Relaxed crystal structures

Ag8GaAl2 (C2/m), relaxed in r2SCAN:
{"group": "C2/m", "cell": {"a": 14.399, "b": 4.15, "c": 6.407, "beta": 106.22}, "sites": [["Ag", "4i", 0.0967, 0, 0.4562], ["Ag", "4i", 0.1796, 0, 0.9208], ["Ag", "4i", 0.3555, 0, 0.7973], ["Ag", "4i", 0.4544, 0, 0.2675], ["Ga", "2a", 0, 0, 0], ["Al", "4i", 0.2776, 0, 0.3573]]}

Ag8Zn2In (C2/m), relaxed in r2SCAN:
{"group": "C2/m", "cell": {"a": 14.598, "b": 4.12, "c": 6.558, "beta": 107.41}, "sites": [["Ag", "4i", 0.0988, 0, 0.4638], ["Ag", "4i", 0.1828, 0, 0.9202], ["Ag", "4i", 0.3536, 0, 0.7932], ["Ag", "4i", 0.4527, 0, 0.2753], ["Zn", "4i", 0.2766, 0, 0.3563], ["In", "2a", 0, 0, 0]]}

Ag8In2Ga (C2/m), relaxed in r2SCAN:
{"group": "C2/m", "cell": {"a": 15.004, "b": 4.211, "c": 6.511, "beta": 105}, "sites": [["Ag", "4i", 0.0877, 0, 0.443], ["Ag", "4i", 0.1751, 0, 0.9134], ["Ag", "4i", 0.3634, 0, 0.8181], ["Ag", "4i", 0.4585, 0, 0.2687], ["In", "4i", 0.2794, 0, 0.3521], ["Ga", "2a", 0, 0, 0]]}

Ag8CdAl2 (C2/m), relaxed in r2SCAN:
{"group": "C2/m", "cell": {"a": 14.595, "b": 4.124, "c": 6.509, "beta": 106.56}, "sites": [["Ag", "4i", 0.0984, 0, 0.4632], ["Ag", "4i", 0.1828, 0, 0.9204], ["Ag", "4i", 0.3557, 0, 0.7943], ["Ag", "4i", 0.452, 0, 0.2735], ["Cd", "2a", 0, 0, 0], ["Al", "4i", 0.2755, 0, 0.3554]]}

Ag8In2Sn (C2/m), relaxed in r2SCAN:
{"group": "C2/m", "cell": {"a": 15.037, "b": 4.279, "c": 6.67, "beta": 106.22}, "sites": [["Ag", "4i", 0.0896, 0, 0.4541], ["Ag", "4i", 0.1805, 0, 0.9117], ["Ag", "4i", 0.3606, 0, 0.8133], ["Ag", "4i", 0.4571, 0, 0.2754], ["In", "4i", 0.2786, 0, 0.354], ["Sn", "2a", 0, 0, 0]]}

Ag8Zn2Ga (C2/m), relaxed in r2SCAN:
{"group": "C2/m", "cell": {"a": 14.335, "b": 4.135, "c": 6.454, "beta": 107.4}, "sites": [["Ag", "4i", 0.097, 0, 0.4557], ["Ag", "4i", 0.1799, 0, 0.9212], ["Ag", "4i", 0.3562, 0, 0.8005], ["Ag", "4i", 0.4543, 0, 0.2704], ["Zn", "4i", 0.2779, 0, 0.3583], ["Ga", "2a", 0, 0, 0]]}
